Relaxed surfaces of Te4GeBi (P-3m1)

Miller indices refer to the conventional cell with roughly a = 4.3 Å, c = 24.4 Å. A slab's termination, or an adsorbate's site, needn't be the most stable one. Unless it was free, the lattice is the bulk crystal's, which may come from another functional.

A (0001) slab (2 Bi, 2 Ge and 8 Te atoms), relaxed in r2SCAN with the first 6 atoms held:
12
Lattice="4.3085 0 0 -2.1543 3.7313 0 0 0 35.732" pbc="T T F"
Ge 2.154 1.244 12.791
Te 0 0 14.494
Ge 0 2.488 16.197
Te 2.154 1.244 17.862
Bi 0 0 19.996
Te 0 2.488 21.758
Te 2.154 1.244 7.245
Bi 0 0 8.993
Te 0 2.488 11.133
Te 2.154 1.244 24.872
Te 0 0 26.653
Te 0 2.488 28.408

A (01-13) slab (16 Bi, 16 Ge and 64 Te atoms), relaxed in r2SCAN with the first 30 atoms held:
96
Lattice="8.6171 0 0 -2.1543 26.907 0 0 0 28.0323" pbc="T T F"
Ge 0 24.841 11.897
Ge 4.309 24.841 11.897
Te 0 0 12.32
Te 4.309 0 12.32
Ge 2.154 2.066 12.742
Ge 6.463 2.066 12.742
Te 0 4.098 13.18
Te 4.309 4.098 13.18
Bi 2.154 6.556 13.424
Bi 6.463 6.556 13.424
Te 2.154 12.099 13.623
Te 6.463 12.099 13.623
Te 0 8.675 13.822
Te 4.309 8.675 13.822
Te 0 14.23 14.016
Te 4.309 14.23 14.016
Te 0 19.784 14.21
Te 4.309 19.784 14.21
Te 2.154 16.36 14.409
Te 6.463 16.36 14.409
Bi 2.154 21.903 14.609
Bi 6.463 21.903 14.609
Te 0 24.362 14.852
Te 4.309 24.362 14.852
Ge 2.154 26.393 15.29
Ge 6.463 26.393 15.29
Te 2.154 1.552 15.713
Te 6.463 1.552 15.713
Ge 0 3.618 16.135
Ge 4.309 3.618 16.135
Te 4.311 16.489 7.204
Te 0.004 16.403 7.457
Te -0.001 11.657 7.603
Te 2.227 13.268 7.698
Te 6.396 13.28 7.703
Bi 2.135 18.352 7.84
Bi 6.489 18.351 7.84
Te 0.003 21.193 8.106
Te 4.311 21.196 8.119
Ge 2.155 22.944 8.702
Ge 6.477 22.946 8.702
Te -0.001 25.338 9.129
Te 4.307 25.336 9.133
Ge 0.001 0.282 9.583
Ge 4.31 0.28 9.583
Te 2.153 2.475 9.883
Te 6.465 2.474 9.882
Te -0.002 10.523 10.218
Bi 0.001 4.73 10.275
Bi 4.309 4.733 10.272
Te 4.31 10.598 10.363
Te 2.165 6.959 10.466
Te 6.457 6.962 10.466
Te 2.296 12.656 10.677
Te 6.339 12.668 10.683
Te 4.312 14.784 10.848
Te 2.175 18.128 10.815
Te 6.442 18.13 10.814
Bi 4.311 20.259 11.11
Te -0.002 14.866 11.173
Bi 0.003 20.259 11.163
Te 2.144 22.771 11.473
Te 6.474 22.77 11.472
Te 2.165 5.688 16.559
Te 6.451 5.689 16.56
Bi -0.002 8.2 16.922
Bi 4.306 8.201 16.869
Te 4.31 13.593 16.859
Te 2.133 10.331 17.218
Te 6.484 10.329 17.218
Te -0.004 13.676 17.185
Te 6.587 15.792 17.349
Te 2.013 15.803 17.356
Te 2.144 21.5 17.567
Te 6.469 21.497 17.566
Te -0.002 17.861 17.669
Te 4.31 17.936 17.814
Bi -0.001 23.726 17.761
Bi 4.308 23.729 17.758
Te 2.156 25.984 18.149
Te 6.461 25.986 18.15
Ge 2.152 1.272 18.449
Ge 6.462 1.27 18.449
Te 0.001 3.123 18.899
Te 4.309 3.121 18.904
Ge 2.153 5.515 19.33
Ge 6.448 5.513 19.331
Te -0.003 7.263 19.914
Te 4.305 7.267 19.927
Bi 2.173 10.107 20.192
Bi 6.436 10.109 20.192
Te 2.081 15.192 20.334
Te 6.53 15.18 20.329
Te 4.31 16.803 20.429
Te 4.305 12.057 20.576
Te -0.003 11.97 20.828

A (01-14) slab (8 Bi, 8 Ge and 32 Te atoms), relaxed in r2SCAN with the first 13 atoms held:
48
Lattice="4.3085 0 0 0 28.6608 0 0 0 27.0566" pbc="T T F"
Te 0 4.906 11.055
Te 2.154 17.926 13.311
Te 2.154 22.547 13.406
Bi 0 20.077 13.456
Te 0 10.225 13.638
Ge 0 24.616 13.601
Te 2.154 12.387 13.776
Te 2.154 26.718 13.776
Te 0 14.55 13.914
Ge 0 0.158 13.951
Te 2.154 2.228 14.146
Bi 0 4.697 14.096
Te 2.154 6.849 14.24
Te 0 6.297 7.427
Ge 0 20.958 7.438
Te 2.154 22.732 7.371
Te 0 10.599 7.607
Te 2.154 26.906 7.609
Te 2.154 8.297 7.724
Te 2.154 2.893 7.824
Ge 0 25.114 7.846
Bi 0 0.734 7.896
Te 0 15.716 10.166
Te 0 20.57 10.173
Bi 2.154 17.708 10.369
Te 0 10.654 10.484
Ge 2.154 22.496 10.459
Te 2.154 8.387 10.562
Te 2.154 12.746 10.592
Te 0 24.774 10.588
Te 0 0.309 10.779
Bi 2.154 2.83 10.877
Ge 2.154 26.789 10.867
Te 0 19.78 16.432
Te 2.154 12.205 16.636
Te 0 24.411 16.573
Te 0 14.542 16.729
Te 0 28.639 16.715
Bi 2.154 21.979 16.783
Ge 2.154 2.409 16.933
Ge 2.154 26.762 16.948
Te 2.154 16.535 17.006
Te 0 4.208 17.249
Bi 2.154 7.01 17.226
Te 0 8.959 17.474
Bi 0 24.39 19.53
Te 2.154 22.034 19.676
Te 2.154 26.623 19.653

A (01-12) slab (6 Bi, 6 Ge and 24 Te atoms), relaxed in r2SCAN with the first 15 atoms held:
36
Lattice="4.3085 0 0 0 25.5807 0 0 0 24.9305" pbc="T T F"
Te 0 14.85 10.542
Ge 2.154 1.992 10.562
Te 2.154 18.27 10.799
Te 0 3.947 11.266
Bi 0 20.318 11.475
Bi 2.154 6.352 11.833
Te 2.154 22.722 12.042
Te 0 8.399 12.509
Ge 0 24.677 12.746
Te 2.154 11.819 12.767
Te 2.154 1.089 13.439
Te 0 13.879 13.439
Ge 0 3.08 14.131
Te 2.154 15.939 14.111
Te 0 19.359 14.368
Te 0 17.063 7.157
Te 2.154 2.688 7.886
Bi 2.154 18.883 7.883
Bi 0 4.815 8.444
Te 0 21.657 8.591
Te 2.154 7.136 9.042
Te 0 10.703 9.302
Ge 2.154 23.378 9.324
Te 2.154 12.587 10.013
Te 0 0.005 10.113
Bi 2.154 21.475 14.835
Te 2.154 4.973 14.878
Bi 0 7.928 15.408
Te 0 23.694 15.837
Te 2.154 9.862 15.959
Ge 2.154 25.571 15.954
Te 0 12.974 16.276
Te 2.154 15.19 16.849
Te 0 2.141 16.953
Ge 2.154 3.905 17.354
Te 0 17.04 17.616
